Relaxed structures from a DFT study of interstitial W at the Frank partial of interstitial type in Si (Fd-3m)

They can include metastable forms and reference structures, such as a clean host or a free molecule. Learned potentials proposed many of the starting structures, and made any amorphous part.

The defect in the dipole's cell (Si624W, charge +1, net moment 1 μB), relaxed in r2SCAN:
625
Lattice="20.0514 -20.3168 -0.0005 20.2121 20.3168 -0.0013 0 0 15.3992" pbc="T T T"
Si 25.358 -12.405 0.016
Si 25.37 -10.064 0.049
Si 18.649 -9.76 0.018
Si 14.131 -9.14 0.007
Si 20.896 -9.02 0.034
Si 14.141 -6.754 0.043
Si 25.569 6.802 0.025
Si 18.801 9.019 0.032
Si 21.049 9.771 0.012
Si 14.335 12.398 0.015
Si 27.656 -9.544 0.09
Si 27.649 -7.165 0.097
Si 20.914 -6.672 0.069
Si 29.919 -6.613 0.099
Si 23.192 -5.999 0.083
Si 16.376 -5.891 0.063
Si 29.948 -4.232 0.105
Si 23.227 -3.629 0.115
Si 16.387 -3.513 0.11
Si 25.513 -2.951 0.122
Si 11.801 -2.807 0.118
Si 18.665 -2.737 0.114
Si 27.715 0.017 0.131
Si 21.045 2.749 0.108
Si 27.999 3 0.107
Si 23.325 3.533 0.091
Si 16.458 3.602 0.127
Si 23.339 5.915 0.053
Si 16.5 5.978 0.089
Si 9.781 6.553 0.123
Si 18.779 6.668 0.067
Si 12.046 7.13 0.108
Si 12.043 9.509 0.088
Si 14.324 10.052 0.051
Si 25.436 -0.538 0.197
Si 18.714 -0.366 0.175
Si 20.989 0.377 0.166
Si 14.171 2.891 0.157
Si 9.76 4.158 0.171
Si 14.177 0.472 0.27
Si 11.915 -0.294 0.422
Si 8.293 -1.335 1.474
W 29.244 1.184 1.537
Si 6.004 -1.134 1.602
Si 33.827 1.122 1.645
Si 35.815 -1.95 1.747
Si 33.689 -1.137 1.657
Si 5.948 1.126 1.659
Si 31.608 1.498 1.738
Si 3.838 1.953 1.747
Si 22.074 18.35 1.739
Si 19.739 -19.148 1.763
Si 6.383 -4.759 1.843
Si 8.502 -3.628 1.842
Si 37.805 1.984 1.754
Si 22.126 16.009 1.838
Si 19.925 19.158 1.761
Si 24.118 -16.065 1.874
Si 17.564 -15.99 1.851
Si 19.76 -15.203 1.864
Si 26.444 -13.259 1.94
Si 13.1 -13.159 1.884
Si 19.757 -12.872 1.903
Si 15.285 -12.209 1.9
Si 21.992 -12.149 1.92
Si 15.283 -9.854 1.931
Si 10.817 -9.549 1.899
Si 17.511 -9.01 1.948
Si 10.857 -7.175 1.892
Si 33.322 -4.728 1.894
Si 35.619 -4.253 1.871
Si 31.207 3.795 1.907
Si 6.363 4.733 1.898
Si 33.355 4.836 1.863
Si 28.854 7.26 1.901
Si 22.199 9.033 1.939
Si 28.89 9.631 1.9
Si 24.425 9.895 1.92
Si 17.705 12.153 1.916
Si 24.431 12.252 1.886
Si 19.938 12.883 1.896
Si 26.612 13.234 1.868
Si 13.25 13.259 1.939
Si 19.932 15.214 1.856
Si 28.743 -10.454 2.019
Si 22.011 -9.814 1.957
Si 24.288 -9.195 1.976
Si 31.006 -7.52 2.021
Si 24.307 -6.833 2.006
Si 17.524 -6.649 1.985
Si 26.591 -6.226 2.026
Si 12.982 -6.02 1.972
Si 19.786 -5.881 1.998
Si 12.969 -3.587 2.033
Si 19.818 -3.517 2.034
Si 22.108 -2.792 2.045
Si 15.232 -2.733 2.042
Si 24.492 2.754 2.013
Si 19.893 3.529 2.031
Si 26.735 3.679 1.99
Si 19.923 5.893 1.994
Si 26.728 6.11 1.966
Si 13.113 6.199 2.037
Si 22.185 6.67 1.975
Si 15.392 6.823 2.011
Si 8.697 7.485 2.034
Si 15.413 9.187 1.977
Si 17.687 9.817 1.954
Si 10.96 10.422 2.017
Si 26.62 -3.819 2.055
Si 28.939 -3.313 2.102
Si 22.137 -0.412 2.093
Si 17.576 0.422 2.109
Si 24.409 0.352 2.123
Si 17.603 2.798 2.054
Si 10.794 3.152 2.13
Si 13.075 3.794 2.073
Si 15.308 -0.34 2.167
Si 10.874 0.716 2.423
Si 29.006 -0.973 2.617
Si 8.82 -0.067 3.337
Si 5.024 -1.923 3.549
Si 30.912 0.147 3.548
Si 32.558 -1.564 3.617
Si 7.145 1.595 3.581
Si 34.69 1.962 3.62
Si 20.751 -18.343 3.694
Si 2.867 -1.158 3.655
Si 36.818 -1.144 3.677
Si 2.837 1.154 3.672
Si 36.832 1.171 3.685
Si 18.908 18.353 3.688
Si 20.832 -16.002 3.785
Si 23.05 -15.267 3.802
Si 16.484 -15.215 3.785
Si 23.081 -12.954 3.842
Si 16.442 -12.893 3.822
Si 18.655 -12.093 3.833
Si 11.965 -10.2 3.827
Si 9.708 -6.526 3.807
Si 5.177 -4.211 3.759
Si 9.725 -4.138 3.791
Si 32.251 -3.863 3.821
Si 7.446 3.878 3.82
Si 29.985 4.266 3.837
Si 34.528 4.253 3.782
Si 29.996 6.64 3.835
Si 32.142 7.759 3.816
Si 27.739 10.274 3.825
Si 21.051 12.112 3.824
Si 27.783 12.635 3.801
Si 23.262 12.923 3.808
Si 16.614 12.956 3.839
Si 23.223 15.244 3.768
Si 16.641 15.27 3.8
Si 18.856 16.01 3.778
Si 25.36 -12.401 3.866
Si 25.375 -10.059 3.9
Si 18.656 -9.753 3.869
Si 27.66 -9.535 3.94
Si 14.127 -9.146 3.86
Si 20.904 -9.01 3.885
Si 14.139 -6.758 3.894
Si 20.927 -6.659 3.919
Si 23.207 -5.977 3.934
Si 16.375 -5.892 3.914
Si 27.96 2.86 3.871
Si 23.334 3.531 3.939
Si 23.339 5.915 3.902
Si 16.501 5.978 3.938
Si 18.78 6.668 3.917
Si 25.566 6.811 3.891
Si 18.802 9.02 3.881
Si 25.582 9.201 3.854
Si 12.044 9.51 3.94
Si 21.049 9.771 3.861
Si 14.325 10.052 3.9
Si 14.336 12.397 3.864
Si 27.659 -7.154 3.953
Si 29.933 -6.609 3.973
Si 29.954 -4.228 4.028
Si 23.25 -3.601 3.965
Si 16.387 -3.514 3.96
Si 25.54 -2.898 3.987
Si 11.8 -2.806 3.968
Si 18.666 -2.736 3.964
Si 18.719 -0.365 4.023
Si 20.998 0.377 4.013
Si 21.052 2.75 3.956
Si 14.171 2.89 4.006
Si 16.458 3.603 3.976
Si 9.76 4.157 4.021
Si 9.781 6.552 3.974
Si 12.046 7.13 3.958
Si 25.548 -0.476 4.059
Si 14.177 0.471 4.119
Si 27.827 0.277 4.214
Si 11.914 -0.294 4.271
Si 8.287 -1.335 5.325
Si 5.998 -1.134 5.454
Si 5.942 1.127 5.511
Si 33.705 1.161 5.517
Si 31.425 1.401 5.482
Si 19.75 -19.149 5.622
Si 35.842 -1.946 5.615
Si 33.737 -1.101 5.563
Si 3.83 1.953 5.601
Si 37.822 1.984 5.622
Si 22.071 18.349 5.589
Si 19.921 19.157 5.612
Si 24.117 -16.065 5.724
Si 17.569 -15.99 5.705
Si 19.763 -15.201 5.716
Si 13.094 -13.182 5.735
Si 10.856 -7.178 5.742
Si 6.38 -4.756 5.696
Si 33.331 -4.731 5.748
Si 35.625 -4.248 5.724
Si 8.5 -3.627 5.693
Si 31.2 3.704 5.728
Si 6.362 4.734 5.748
Si 33.324 4.81 5.714
Si 24.429 12.256 5.739
Si 19.939 12.883 5.746
Si 26.61 13.237 5.721
Si 19.933 15.214 5.707
Si 22.126 16.008 5.688
Si 26.444 -13.259 5.79
Si 19.761 -12.87 5.754
Si 15.277 -12.216 5.75
Si 21.995 -12.145 5.77
Si 15.281 -9.861 5.781
Si 22.015 -9.81 5.807
Si 10.812 -9.554 5.75
Si 24.291 -9.187 5.826
Si 17.509 -9.012 5.797
Si 17.524 -6.651 5.834
Si 12.98 -6.022 5.822
Si 19.787 -5.881 5.847
Si 26.762 3.588 5.837
Si 19.923 5.893 5.844
Si 26.737 6.046 5.8
Si 22.186 6.669 5.825
Si 28.836 7.253 5.761
Si 22.198 9.032 5.79
Si 15.414 9.187 5.827
Si 28.884 9.626 5.753
Si 17.688 9.817 5.804
Si 24.422 9.899 5.775
Si 17.706 12.152 5.766
Si 13.255 13.256 5.79
Si 28.744 -10.453 5.869
Si 31.011 -7.524 5.883
Si 24.313 -6.823 5.856
Si 26.595 -6.209 5.876
Si 26.632 -3.797 5.906
Si 12.968 -3.588 5.883
Si 19.819 -3.517 5.883
Si 22.109 -2.791 5.893
Si 15.231 -2.734 5.891
Si 22.147 -0.414 5.937
Si 24.493 2.743 5.865
Si 17.605 2.798 5.902
Si 19.895 3.529 5.879
Si 13.076 3.792 5.922
Si 13.115 6.197 5.885
Si 15.393 6.823 5.861
Si 8.697 7.486 5.883
Si 10.963 10.419 5.871
Si 28.911 -3.156 5.951
Si 15.308 -0.34 6.015
Si 24.423 0.347 5.972
Si 17.575 0.422 5.954
Si 10.795 3.151 5.979
Si 28.854 -0.702 6.251
Si 10.875 0.716 6.271
Si 8.822 -0.066 7.185
Si 30.858 0.083 7.285
Si 5.016 -1.92 7.402
Si 7.148 1.595 7.428
Si 32.529 -1.583 7.476
Si 2.857 -1.159 7.51
Si 36.831 -1.141 7.545
Si 2.832 1.153 7.529
Si 36.812 1.172 7.535
Si 34.664 1.952 7.462
Si 18.916 18.354 7.548
Si 20.746 -18.345 7.558
Si 20.832 -16.003 7.637
Si 16.475 -15.219 7.635
Si 5.175 -4.208 7.611
Si 9.726 -4.139 7.64
Si 34.519 4.245 7.631
Si 23.221 15.247 7.621
Si 18.857 16.011 7.629
Si 23.049 -15.266 7.652
Si 23.081 -12.953 7.692
Si 16.439 -12.898 7.671
Si 25.361 -12.4 7.715
Si 18.651 -12.095 7.682
Si 11.959 -10.216 7.675
Si 25.375 -10.057 7.748
Si 18.654 -9.755 7.718
Si 14.121 -9.155 7.708
Si 20.902 -9.011 7.734
Si 14.137 -6.764 7.743
Si 9.707 -6.527 7.657
Si 32.25 -3.876 7.671
Si 7.446 3.878 7.669
Si 29.967 4.196 7.665
Si 29.991 6.585 7.668
Si 25.574 6.78 7.728
Si 32.128 7.738 7.659
Si 18.802 9.02 7.732
Si 25.586 9.18 7.695
Si 21.049 9.77 7.712
Si 14.326 10.051 7.75
Si 27.737 10.27 7.676
Si 21.049 12.112 7.675
Si 14.339 12.396 7.716
Si 27.782 12.632 7.651
Si 23.26 12.926 7.66
Si 16.616 12.956 7.69
Si 16.643 15.27 7.652
Si 27.66 -9.533 7.788
Si 27.657 -7.151 7.797
Si 20.925 -6.66 7.768
Si 29.921 -6.574 7.806
Si 23.205 -5.976 7.783
Si 16.372 -5.895 7.762
Si 29.94 -4.174 7.842
Si 23.247 -3.6 7.816
Si 16.385 -3.516 7.808
Si 25.533 -2.892 7.836
Si 11.8 -2.807 7.818
Si 18.663 -2.738 7.811
Si 21.051 2.748 7.804
Si 27.91 2.829 7.795
Si 23.332 3.528 7.789
Si 16.46 3.602 7.826
Si 23.339 5.91 7.751
Si 16.502 5.978 7.789
Si 9.781 6.551 7.822
Si 18.781 6.668 7.767
Si 12.048 7.125 7.807
Si 12.047 9.501 7.788
Si 25.528 -0.468 7.936
Si 18.717 -0.367 7.867
Si 20.994 0.376 7.854
Si 14.173 2.89 7.856
Si 9.76 4.157 7.87
Si 14.177 0.471 7.968
Si 11.915 -0.295 8.12
Si 27.786 0.308 8.083
Si 8.291 -1.334 9.172
Si 6.003 -1.133 9.301
Si 31.371 1.364 9.259
Si 33.715 -1.109 9.412
Si 5.95 1.127 9.36
Si 33.659 1.153 9.351
Si 3.84 1.953 9.449
Si 22.064 18.352 9.449
Si 19.725 -19.148 9.48
Si 6.381 -4.756 9.544
Si 8.501 -3.627 9.541
Si 35.824 -1.944 9.469
Si 37.787 1.979 9.481
Si 22.123 16.011 9.54
Si 19.911 19.158 9.478
Si 24.118 -16.065 9.573
Si 17.561 -15.994 9.554
Si 19.756 -15.205 9.565
Si 26.444 -13.26 9.639
Si 13.086 -13.193 9.58
Si 19.756 -12.874 9.603
Si 15.27 -12.223 9.597
Si 21.991 -12.149 9.619
Si 15.276 -9.866 9.629
Si 10.811 -9.56 9.597
Si 17.505 -9.016 9.646
Si 10.856 -7.183 9.59
Si 33.33 -4.737 9.598
Si 35.622 -4.248 9.573
Si 31.194 3.67 9.561
Si 6.363 4.733 9.597
Si 33.311 4.799 9.559
Si 28.841 7.23 9.6
Si 22.2 9.029 9.639
Si 28.888 9.609 9.596
Si 24.427 9.888 9.618
Si 17.704 12.154 9.619
Si 24.431 12.248 9.584
Si 19.937 12.884 9.598
Si 26.609 13.237 9.569
Si 13.252 13.252 9.64
Si 19.931 15.216 9.56
Si 28.743 -10.456 9.715
Si 22.011 -9.815 9.655
Si 24.287 -9.193 9.674
Si 31.007 -7.527 9.707
Si 24.307 -6.83 9.703
Si 17.519 -6.655 9.682
Si 26.587 -6.218 9.723
Si 12.98 -6.024 9.67
Si 19.781 -5.885 9.695
Si 26.623 -3.811 9.746
Si 12.969 -3.589 9.732
Si 19.811 -3.522 9.732
Si 22.097 -2.795 9.741
Si 15.23 -2.735 9.741
Si 24.476 2.744 9.726
Si 19.898 3.528 9.73
Si 26.734 3.609 9.711
Si 19.925 5.891 9.694
Si 26.727 6.051 9.663
Si 13.115 6.196 9.736
Si 22.188 6.666 9.675
Si 15.393 6.823 9.711
Si 8.697 7.484 9.731
Si 15.413 9.188 9.678
Si 17.687 9.818 9.655
Si 10.961 10.417 9.709
Si 28.903 -3.173 9.793
Si 22.115 -0.417 9.788
Si 24.374 0.346 9.821
Si 17.575 0.421 9.802
Si 17.606 2.797 9.752
Si 10.795 3.151 9.829
Si 13.076 3.792 9.772
Si 15.308 -0.341 9.863
Si 28.829 -0.723 10.059
Si 10.877 0.716 10.121
Si 8.824 -0.068 11.035
Si 30.818 0.094 11.118
Si 5.026 -1.922 11.249
Si 32.491 -1.578 11.324
Si 7.151 1.595 11.279
Si 34.59 1.939 11.32
Si 20.755 -18.344 11.396
Si 2.87 -1.158 11.357
Si 36.791 -1.143 11.411
Si 2.84 1.154 11.373
Si 36.756 1.17 11.392
Si 18.887 18.357 11.409
Si 20.831 -16.003 11.484
Si 23.048 -15.268 11.501
Si 16.466 -15.226 11.482
Si 23.078 -12.957 11.541
Si 16.433 -12.903 11.517
Si 18.646 -12.101 11.53
Si 11.959 -10.216 11.522
Si 9.707 -6.527 11.503
Si 5.177 -4.21 11.46
Si 9.726 -4.14 11.488
Si 32.244 -3.878 11.516
Si 7.447 3.878 11.519
Si 29.971 4.182 11.504
Si 34.508 4.236 11.475
Si 29.995 6.575 11.512
Si 32.128 7.738 11.505
Si 25.585 9.187 11.548
Si 27.74 10.269 11.518
Si 21.051 12.111 11.524
Si 27.783 12.631 11.496
Si 23.262 12.922 11.505
Si 16.612 12.959 11.542
Si 23.223 15.243 11.467
Si 16.638 15.274 11.503
Si 18.852 16.012 11.481
Si 25.358 -12.406 11.564
Si 25.37 -10.065 11.596
Si 18.649 -9.761 11.567
Si 27.655 -9.545 11.635
Si 14.12 -9.155 11.556
Si 20.897 -9.018 11.582
Si 27.649 -7.168 11.641
Si 14.136 -6.765 11.592
Si 20.917 -6.668 11.616
Si 29.921 -6.619 11.638
Si 23.195 -5.988 11.63
Si 16.371 -5.897 11.611
Si 29.942 -4.243 11.649
Si 27.908 2.815 11.64
Si 23.339 5.912 11.606
Si 16.501 5.978 11.638
Si 18.781 6.667 11.616
Si 25.571 6.794 11.584
Si 18.802 9.018 11.581
Si 12.044 9.507 11.635
Si 21.05 9.77 11.561
Si 14.324 10.053 11.601
Si 14.334 12.398 11.569
Si 23.231 -3.613 11.661
Si 16.383 -3.517 11.659
Si 25.515 -2.916 11.675
Si 11.801 -2.807 11.667
Si 18.661 -2.74 11.662
Si 18.706 -0.368 11.721
Si 20.978 0.376 11.707
Si 21.048 2.748 11.661
Si 14.172 2.89 11.706
Si 23.331 3.529 11.651
Si 16.459 3.602 11.675
Si 9.761 4.157 11.72
Si 9.781 6.552 11.672
Si 12.047 7.129 11.656
Si 25.481 -0.494 11.761
Si 14.179 0.471 11.818
Si 27.721 0.271 11.858
Si 11.916 -0.295 11.97
Si 8.294 -1.335 13.023
Si 6.006 -1.134 13.151
Si 5.95 1.127 13.21
Si 33.566 1.154 13.219
Si 31.258 1.343 13.174
Si 19.74 -19.149 13.314
Si 35.759 -1.931 13.336
Si 33.627 -1.105 13.291
Si 3.84 1.954 13.297
Si 37.806 1.981 13.301
Si 22.076 18.348 13.29
Si 19.928 19.157 13.314
Si 24.118 -16.065 13.423
Si 17.562 -15.994 13.399
Si 19.756 -15.206 13.413
Si 13.088 -13.187 13.426
Si 15.271 -12.221 13.444
Si 10.813 -9.555 13.444
Si 10.856 -7.179 13.438
Si 6.383 -4.758 13.393
Si 33.323 -4.727 13.449
Si 35.614 -4.242 13.423
Si 8.502 -3.629 13.391
Si 31.191 3.671 13.412
Si 6.363 4.733 13.447
Si 33.309 4.803 13.403
Si 28.848 7.24 13.441
Si 28.888 9.616 13.44
Si 24.431 12.253 13.435
Si 19.938 12.883 13.445
Si 26.612 13.234 13.417
Si 19.932 15.214 13.407
Si 22.126 16.007 13.388
Si 26.443 -13.26 13.489
Si 19.752 -12.877 13.451
Si 21.986 -12.156 13.468
Si 15.277 -9.864 13.478
Si 22.003 -9.824 13.505
Si 24.277 -9.209 13.524
Si 17.506 -9.016 13.495
Si 17.519 -6.655 13.532
Si 12.98 -6.022 13.52
Si 19.781 -5.887 13.546
Si 19.923 5.893 13.545
Si 26.734 6.054 13.509
Si 22.185 6.67 13.525
Si 22.199 9.033 13.489
Si 15.413 9.187 13.527
Si 17.687 9.816 13.503
Si 24.424 9.897 13.468
Si 17.705 12.152 13.466
Si 13.246 13.259 13.493
Si 28.742 -10.456 13.566
Si 31.004 -7.528 13.561
Si 24.288 -6.852 13.552
Si 26.566 -6.257 13.57
Si 26.589 -3.863 13.583
Si 12.969 -3.588 13.582
Si 19.81 -3.524 13.583
Si 28.878 -3.31 13.578
Si 22.097 -2.8 13.592
Si 15.231 -2.734 13.592
Si 22.105 -0.421 13.637
Si 24.491 2.739 13.583
Si 17.602 2.798 13.603
Si 19.891 3.529 13.581
Si 26.76 3.61 13.558
Si 13.076 3.793 13.622
Si 13.114 6.199 13.585
Si 15.393 6.823 13.561
Si 8.696 7.484 13.582
Si 10.96 10.417 13.562
Si 28.774 -0.927 13.696
Si 15.307 -0.34 13.716
Si 24.363 0.338 13.654
Si 17.574 0.422 13.657
Si 10.795 3.152 13.679
Si 10.877 0.716 13.971
Si 8.825 -0.068 14.885
Si 30.51 0.062 15.011
Si 5.026 -1.923 15.098
Si 7.151 1.595 15.129
Si 34.653 1.964 15.097
Si 20.752 -18.344 15.242
Si 32.352 -1.519 15.194
Si 2.869 -1.159 15.205
Si 36.823 -1.142 15.229
Si 2.838 1.153 15.221
Si 36.803 1.172 15.214
Si 18.912 18.353 15.24
Si 20.831 -16.003 15.333
Si 16.475 -15.22 15.33
Si 5.178 -4.211 15.309
Si 9.727 -4.14 15.339
Si 34.515 4.251 15.317
Si 27.785 12.63 15.346
Si 23.223 15.244 15.318
Si 16.638 15.271 15.346
Si 18.854 16.01 15.327
Si 23.048 -15.268 15.351
Si 23.078 -12.956 15.391
Si 16.435 -12.898 15.366
Si 18.648 -12.099 15.38
Si 11.972 -10.187 15.372
Si 9.709 -6.528 15.354
Si 32.243 -3.848 15.368
Si 7.447 3.878 15.369
Si 30.027 4.307 15.354
Si 30.03 6.663 15.363
Si 32.158 7.78 15.355
Si 25.584 9.194 15.394
Si 27.742 10.267 15.367
Si 21.051 12.112 15.373
Si 23.262 12.923 15.357
Si 16.613 12.957 15.387
